Relaxed crystal structures

K4Ru2H7P4O18 (P21/c), relaxed in r2SCAN+rVV10:
{"group": "P2_1/c", "cell": {"a": 9.055, "b": 9.225, "c": 13.383, "beta": 131.47}, "sites": [["K", "4e", 0.1264, 0.1241, 0.2755], ["K", "4e", 0.2905, 0.7361, 0.1556], ["Ru", "4e", 0.3893, 0.0321, 0.89], ["H", "2a", 0, 0, 0], ["H", "4e", 0.0421, 0.0882, 0.6234], ["H", "4e", 0.218, 0.115, 0.6244], ["H", "4e", 0.4777, 0.1271, 0.5969], ["P", "4e", 0.251, 0.1358, 0.0358], ["P", "4e", 0.3283, 0.7072, 0.9301], ["O", "4e", 0.0799, 0.115, 0.0341], ["O", "4e", 0.1702, 0.639, 0.9212], ["O", "4e", 0.1738, 0.0553, 0.6619], ["O", "4e", 0.18, 0.0996, 0.8963], ["O", "4e", 0.253, 0.663, 0.3335], ["O", "4e", 0.3145, 0.2062, 0.5732], ["O", "4e", 0.399, 0.5899, 0.8836], ["O", "4e", 0.4218, 0.0295, 0.1378], ["O", "4e", 0.5054, 0.7397, 0.573]]}

KHSO4 (P21/c), relaxed in r2SCAN+rVV10:
{"group": "P2_1/c", "cell": {"a": 7.254, "b": 7.244, "c": 7.191, "beta": 104.94}, "sites": [["K", "4e", 0.1823, 0.1303, 0.1764], ["S", "4e", 0.7485, 0.119, 0.3095], ["O", "4e", 0.5673, 0.2377, 0.2059], ["O", "4e", 0.6884, 0.0379, 0.4712], ["O", "4e", 0.907, 0.2478, 0.3683], ["O", "4e", 0.7796, 0.981, 0.1745], ["H", "4e", 0.5994, 0.3178, 0.1053]]}

KFe(SO4)2·H2O (P21/m), relaxed in r2SCAN+rVV10:
{"group": "P2_1/m", "cell": {"a": 7.817, "b": 5.139, "c": 8.873, "beta": 101.94}, "sites": [["K", "2e", 0.5747, 0.25, 0.2127], ["Fe", "2e", 0.0889, 0.25, 0.2279], ["S", "2e", 0.842, 0.75, 0.1216], ["S", "2e", 0.3375, 0.75, 0.3467], ["O", "2e", 0.1082, 0.25, 0.4601], ["O", "2e", 0.0577, 0.25, 0.0029], ["O", "4f", 0.8947, 0.5154, 0.2196], ["O", "4f", 0.2742, 0.5165, 0.2479], ["O", "2e", 0.6544, 0.75, 0.0652], ["O", "2e", 0.5269, 0.75, 0.3806], ["O", "2e", 0.2577, 0.75, 0.4824], ["H", "4f", 0.1695, 0.4045, 0.5079]]}

(H3O)KSO4 (P21/c), relaxed in r2SCAN+rVV10:
{"group": "P2_1/c", "cell": {"a": 5.644, "b": 9.959, "c": 7.778, "beta": 79.89}, "sites": [["K", "4e", 0.3623, 0.3774, 0.692], ["S", "4e", 0.8307, 0.561, 0.7442], ["O", "4e", 1.0555, 0.647, 0.7125], ["O", "4e", 0.646, 0.6246, 0.6599], ["O", "4e", 0.751, 0.555, 0.9373], ["O", "4e", 0.8871, 0.4252, 0.6778], ["O", "4e", 0.2486, 0.6929, -0.0281], ["H", "4e", 0.1618, 0.6842, 0.866], ["H", "4e", 0.1554, 0.7552, 0.0628], ["H", "4e", 0.2545, 0.5969, 0.0179]]}

(H3O)KSO4 (P21/c), relaxed in r2SCANh:
{"group": "P2_1/c", "cell": {"a": 5.755, "b": 10.068, "c": 7.81, "beta": 80.4}, "sites": [["K", "4e", 0.3638, 0.3727, 0.6905], ["S", "4e", 0.8248, 0.5611, 0.7469], ["O", "4e", 0.0281, 0.6574, 0.7194], ["O", "4e", 0.6347, 0.6159, 0.6648], ["O", "4e", 0.7493, 0.5504, 0.9379], ["O", "4e", 0.8992, 0.4309, 0.6775], ["O", "4e", 0.2333, 0.6928, 0.9729], ["H", "4e", 0.1449, 0.6855, 0.8687], ["H", "4e", 0.1416, 0.7515, 0.0644], ["H", "4e", 0.2443, 0.5976, 0.0168]]}

KCu2(SO4)2(OH)·H2O (Cm), relaxed in r2SCAN+rVV10:
{"group": "Cm", "cell": {"a": 8.97, "b": 6.191, "c": 7.617, "beta": 118.24}, "sites": [["K", "2a", 0, 0, 0], ["Cu", "4b", 0.2473, 0.246, 0.5021], ["S", "2a", 0.4187, 0, 0.2098], ["S", "2a", 0.5799, 0, 0.7902], ["O", "2a", 0.3395, 0.5, 0.4201], ["O", "2a", 0.6539, 0.5, 0.5738], ["O", "2a", 0.3156, 0, 0.3145], ["O", "2a", 0.6841, 0, 0.6867], ["O", "4b", 0.528, 0.1978, 0.2688], ["O", "4b", 0.4707, 0.1977, 0.7306], ["O", "2a", 0.3112, 0, 0.9949], ["O", "2a", 0.6873, 0, 0.0055], ["H", "2a", 0.4736, 0.5, 0.4843], ["H", "2a", 0.2903, 0.5, 0.2738], ["H", "2a", 0.7031, 0.5, 0.7191]]}

(H3O)KSO4 (Pna21), relaxed in r2SCAN+rVV10:
{"group": "Pna2_1", "cell": {"a": 8.026, "b": 9.411, "c": 6.008}, "sites": [["K", "4a", 0.6874, 0.4821, 0.255], ["S", "4a", 0.8043, 0.6198, 0.774], ["O", "4a", 0.8013, 0.7305, 0.9623], ["O", "4a", 0.8159, 0.695, 0.5634], ["O", "4a", 0.954, 0.5316, 0.8222], ["O", "4a", 0.6527, 0.5331, 0.7925], ["O", "4a", 0.055, 0.7263, 0.2097], ["H", "4a", 0.9503, 0.7303, 0.1124], ["H", "4a", 0.1533, 0.738, 0.1032], ["H", "4a", 0.0582, 0.6242, 0.2725]]}

K2(SO3F)(HSO4)·2H2O (Pc), relaxed in r2SCAN+rVV10:
{"group": "Pc", "cell": {"a": 5.634, "b": 9.165, "c": 9.107, "beta": 91.02}, "sites": [["K", "2a", 0.255, 0.2009, 0.6874], ["K", "2a", 0.7801, 0.305, 0.3097], ["S", "2a", 0.7553, 0.3306, 0.8704], ["S", "2a", 0.3012, 0.1676, 0.1417], ["O", "2a", 0.9832, 0.416, 0.8167], ["O", "2a", 0.5549, 0.4172, 0.8121], ["O", "2a", 0.7678, 0.3308, 1.0294], ["O", "2a", 0.7674, 0.1875, 0.8014], ["O", "2a", 0.2524, 0.532, 0.0115], ["H", "2a", 0.0811, 0.4557, 0.9041], ["H", "2a", 0.2624, 0.4672, 0.0967], ["H", "2a", 0.3868, 0.5016, -0.0488], ["O", "2a", 0.4914, 0.0737, 0.1925], ["F", "2a", 0.0705, 0.0853, 0.2076], ["O", "2a", 0.2538, 0.1698, -0.0133], ["O", "2a", 0.2895, 0.3069, 0.2175], ["O", "2a", 0.825, -0.0853, 0.9952], ["H", "2a", 0.7559, -0.0566, 0.0871], ["H", "2a", 0.818, 0.003, 0.9362]]}

K2Cu(SO4)2·2H2O (P21/c), relaxed in r2SCAN+rVV10:
{"group": "P2_1/c", "cell": {"a": 6.442, "b": 13.098, "c": 5.357, "beta": 105.67}, "sites": [["Cu", "2a", 0, 0, 0], ["K", "4e", 0.5657, 0.1297, 0.2431], ["S", "4e", 0.218, 0.1099, 0.6106], ["O", "4e", 0.2325, 0.0492, 0.8554], ["O", "4e", 0.2303, 0.038, 0.4032], ["O", "4e", 1.0081, 0.1655, 0.5383], ["O", "4e", 0.3996, 0.1809, 0.6653], ["O", "4e", 0.873, 0.1391, 0.9566], ["H", "4e", 0.9647, 0.1902, 0.0663], ["H", "4e", 0.894, 0.1549, 0.7838]]}

(H3O)KSO4 (Cc), relaxed in r2SCAN+rVV10:
{"group": "Cc", "cell": {"a": 5.988, "b": 9.911, "c": 7.87, "beta": 90.89}, "sites": [["K", "4a", 0.232, 0.6962, 0.767], ["S", "4a", 0.7719, 0.8513, 0.783], ["O", "4a", 0.9552, 0.9595, 0.7974], ["O", "4a", 0.5556, 0.9179, 0.7814], ["O", "4a", 0.8058, 0.7579, 0.9248], ["O", "4a", 0.8163, 0.7811, 0.6186], ["O", "4a", 0.2011, 0.9601, 0.0608], ["H", "4a", 0.1028, 0.9589, 0.9535], ["H", "4a", 0.1063, 0.9989, 0.1552], ["H", "4a", 0.2481, 0.8634, 0.0917]]}

(H3O)4K3Na(SO4)4 (Pc), relaxed in r2SCAN+rVV10:
{"group": "Pc", "cell": {"a": 12.06, "b": 9.351, "c": 8.01, "beta": 89.47}, "sites": [["Na", "2a", 0.1275, 0.1822, 0.6874], ["K", "2a", 0.6565, 0.2308, 0.7381], ["K", "2a", 0.4071, 0.2671, 0.3608], ["K", "2a", 0.9045, 0.2769, 0.3478], ["S", "2a", 0.4206, 0.3714, 0.848], ["S", "2a", 0.9315, 0.3637, 0.8434], ["S", "2a", 0.1694, 0.1249, 0.2526], ["S", "2a", 0.6703, 0.1307, 0.2433], ["O", "2a", 0.5153, 0.4829, 0.847], ["O", "2a", 1.0193, 0.4816, 0.8493], ["O", "2a", 0.2534, 0.0011, 0.2454], ["O", "2a", 0.7634, 0.0181, 0.2478], ["O", "2a", 0.3164, 0.4476, 0.8606], ["O", "2a", 0.8226, 0.4305, 0.8447], ["O", "2a", 0.0597, 0.0621, 0.2299], ["O", "2a", 0.565, 0.0565, 0.2292], ["O", "2a", 0.4444, 0.2819, 0.9978], ["O", "2a", 0.9515, 0.2743, 0.9934], ["O", "2a", 0.2029, 0.2224, 0.1163], ["O", "2a", 0.6976, 0.2193, 0.0941], ["O", "2a", 0.4327, 0.2856, 0.6957], ["O", "2a", 0.9519, 0.2792, 0.6905], ["O", "2a", 0.1803, 0.196, 0.4154], ["O", "2a", 0.6784, 0.2173, 0.3958], ["O", "2a", 0.1455, 0.485, 0.1008], ["O", "2a", 0.6377, 0.4783, 0.098], ["O", "2a", 0.3816, 0.0272, 0.9891], ["O", "2a", 0.8874, 0.0173, 0.9931], ["H", "2a", 0.0965, 0.4832, 0.998], ["H", "2a", 0.5883, 0.4822, 0.9939], ["H", "2a", 0.3345, 0.015, 0.0936], ["H", "2a", 0.8384, 0.0161, 0.0985], ["H", "2a", 0.094, 0.4985, 0.2015], ["H", "2a", 0.5844, 0.4893, 0.1983], ["H", "2a", 0.3273, 0.0219, 0.892], ["H", "2a", 0.8339, 0.0074, 0.8951], ["H", "2a", 0.1784, 0.385, 0.1098], ["H", "2a", 0.6691, 0.3761, 0.1017], ["H", "2a", 0.4132, 0.1314, 0.9903], ["H", "2a", 0.9213, 0.1186, 0.9877]]}

(H3O)4K3Li(SO4)4 (Pc), relaxed in r2SCAN+rVV10:
{"group": "Pc", "cell": {"a": 12.001, "b": 9.336, "c": 8.078, "beta": 88.55}, "sites": [["Li", "2a", 0.1275, 0.1233, 0.6874], ["K", "2a", 0.6934, 0.2281, 0.7815], ["K", "2a", 0.439, 0.265, 0.4129], ["K", "2a", 0.9393, 0.2932, 0.3818], ["S", "2a", 0.4589, 0.3754, 0.8879], ["S", "2a", 0.9808, 0.3497, 0.8734], ["S", "2a", 0.199, 0.1188, 0.3103], ["S", "2a", 0.7081, 0.1324, 0.2874], ["O", "2a", 0.5559, 0.4845, 0.8912], ["O", "2a", 1.065, 0.471, 0.8812], ["O", "2a", 0.2723, -0.0141, 0.2887], ["O", "2a", 0.8017, 0.0197, 0.2919], ["O", "2a", 0.3556, 0.4549, 0.8958], ["O", "2a", 0.8702, 0.4122, 0.8577], ["O", "2a", 0.0867, 0.0742, 0.2641], ["O", "2a", 0.6021, 0.0585, 0.2766], ["O", "2a", 0.4766, 0.2849, 1.0378], ["O", "2a", 0.9924, 0.2675, 1.0291], ["O", "2a", 0.248, 0.229, 0.2011], ["O", "2a", 0.736, 0.2191, 0.1373], ["O", "2a", 0.4748, 0.2892, 0.7377], ["O", "2a", 1.0105, 0.2591, 0.7288], ["O", "2a", 0.202, 0.1658, 0.4838], ["O", "2a", 0.7164, 0.2209, 0.4371], ["O", "2a", 0.1911, 0.4881, 0.1316], ["O", "2a", 0.6765, 0.4776, 0.139], ["O", "2a", 0.4041, 0.0362, 1.0278], ["O", "2a", 0.9253, 0.0128, 1.0351], ["H", "2a", 0.1435, 0.4786, 1.0305], ["H", "2a", 0.6266, 0.4831, 1.0371], ["H", "2a", 0.3579, 0.0163, 0.1305], ["H", "2a", 0.8757, 0.0139, 0.1404], ["H", "2a", 0.1405, 0.5123, 0.2308], ["H", "2a", 0.6237, 0.4894, 0.241], ["H", "2a", 0.3497, 0.0358, 0.9326], ["H", "2a", 0.8725, 0.0017, 0.9382], ["H", "2a", 0.2224, 0.3905, 0.1547], ["H", "2a", 0.7062, 0.3741, 0.1422], ["H", "2a", 0.4376, 0.1415, 1.0332], ["H", "2a", 0.9597, 0.1149, 1.0278]]}

(H3O)4K3Li(SO4)4 (P1), relaxed in r2SCAN+rVV10:
{"group": "P1", "cell": {"a": 5.644, "b": 10.023, "c": 7.647, "alpha": 92.54, "beta": 78.86, "gamma": 93.12}, "sites": [["Li", "1a", 0.22, 0.33, 0.82], ["K", "1a", 0.5498, 0.5365, 0.3849], ["K", "1a", 0.2551, 0.0506, 0.233], ["K", "1a", 0.5552, 0.8102, 0.8573], ["S", "1a", 0.7357, 0.4654, 0.8042], ["S", "1a", 0.0842, 0.3836, 0.2727], ["S", "1a", 0.7453, 0.8435, 0.3141], ["S", "1a", 0.0863, 0.0224, 0.7942], ["O", "1a", -0.1559, 0.606, 0.7741], ["O", "1a", 0.8493, 0.3019, 0.3186], ["O", "1a", 0.0045, 0.8003, 0.2588], ["O", "1a", 0.8209, 0.0549, 0.8221], ["O", "1a", 0.5258, 0.4452, 0.716], ["O", "1a", 0.274, 0.3143, 0.3314], ["O", "1a", 0.5972, 0.7749, 0.1973], ["O", "1a", 0.2221, 0.1386, 0.8546], ["O", "1a", 0.6549, 0.4554, 1], ["O", "1a", 0.1372, 0.3965, 0.0741], ["O", "1a", 0.6639, 0.8117, 0.5016], ["O", "1a", 0.1658, -0.0104, 0.6011], ["O", "1a", 0.9208, 0.3687, 0.7365], ["O", "1a", 0.0514, 0.5176, 0.355], ["O", "1a", 0.7495, -0.0091, 0.2916], ["O", "1a", 0.1044, 0.9048, 0.8975], ["O", "1a", 0.1333, 0.6383, 0.9987], ["O", "1a", 0.6474, 0.2146, 0.0737], ["O", "1a", 0.1514, 0.7375, 0.5358], ["O", "1a", 0.6688, 0.1449, 0.5627], ["H", "1a", 0.015, 0.6349, 0.914], ["H", "1a", 0.7449, 0.2355, 0.1733], ["H", "1a", 0.0941, 0.7449, 0.4174], ["H", "1a", 0.7406, 0.1159, 0.6669], ["H", "1a", 0.0712, 0.7018, 0.1057], ["H", "1a", 0.7366, 0.1562, 0.9726], ["H", "1a", 0.0262, 0.681, 0.6157], ["H", "1a", 0.7556, 0.2261, 0.5048], ["H", "1a", 0.1383, 0.5405, 0.0388], ["H", "1a", 0.6332, 0.3115, 1.0342], ["H", "1a", 0.158, 0.8356, 0.5801], ["H", "1a", 0.6935, 0.0725, 0.4624]]}

(H3O)4K3Li(SO4)4 (P1), relaxed in r2SCAN+rVV10:
{"group": "P1", "cell": {"a": 5.969, "b": 9.401, "c": 8.066, "alpha": 91.58, "beta": 88.06, "gamma": 87.43}, "sites": [["Li", "1a", 0.13, 0.14, 0.6], ["K", "1a", 0.269, 0.7785, 0.1848], ["K", "1a", 0.7306, 0.2997, 0.3233], ["K", "1a", 0.7658, 0.7365, 0.7974], ["S", "1a", 0.8282, 0.3749, 0.7833], ["S", "1a", 0.8001, 0.6496, 0.2918], ["S", "1a", 0.2846, 0.1386, 0.2235], ["S", "1a", 0.2826, 0.8888, 0.699], ["O", "1a", 1.0117, 0.4842, 0.7883], ["O", "1a", 0.9824, 0.5294, 0.2898], ["O", "1a", 0.4675, 0.0183, 0.2037], ["O", "1a", 0.4308, 1.0179, 0.6955], ["O", "1a", 0.6156, 0.4524, 0.765], ["O", "1a", 0.5833, 0.5862, 0.3113], ["O", "1a", 0.0705, 0.0837, 0.1799], ["O", "1a", 0.0542, 0.9461, 0.672], ["O", "1a", 0.8416, 0.2978, 0.9408], ["O", "1a", 0.8548, 0.7426, 0.4358], ["O", "1a", 0.3675, 0.2482, 0.1124], ["O", "1a", 0.3672, 0.7912, 0.5614], ["O", "1a", 0.8861, 0.276, 0.6409], ["O", "1a", 0.8225, 0.7264, 0.1365], ["O", "1a", 0.2849, 0.1904, 0.398], ["O", "1a", 0.3034, 0.8199, 0.8585], ["O", "1a", 0.2385, 0.4937, 0.0398], ["O", "1a", 0.2478, 0.5275, 0.5341], ["O", "1a", 0.6973, 0.049, 0.9342], ["O", "1a", 0.7118, 0.9989, 0.4471], ["H", "1a", 0.1504, 0.4867, 0.9318], ["H", "1a", 0.1428, 0.5291, 0.4379], ["H", "1a", 0.6109, 0.0369, 0.0435], ["H", "1a", 0.6048, 1.0086, 0.5481], ["H", "1a", 0.121, 0.5089, 0.1351], ["H", "1a", 0.1549, 0.5047, 0.6389], ["H", "1a", 0.5838, 0.045, 0.8432], ["H", "1a", 0.6106, 1.0049, 0.3457], ["H", "1a", 0.303, 0.3938, 0.0613], ["H", "1a", 0.308, 0.6256, 0.5478], ["H", "1a", 0.7644, 0.1493, 0.9359], ["H", "1a", 0.7813, 0.8959, 0.4434]]}
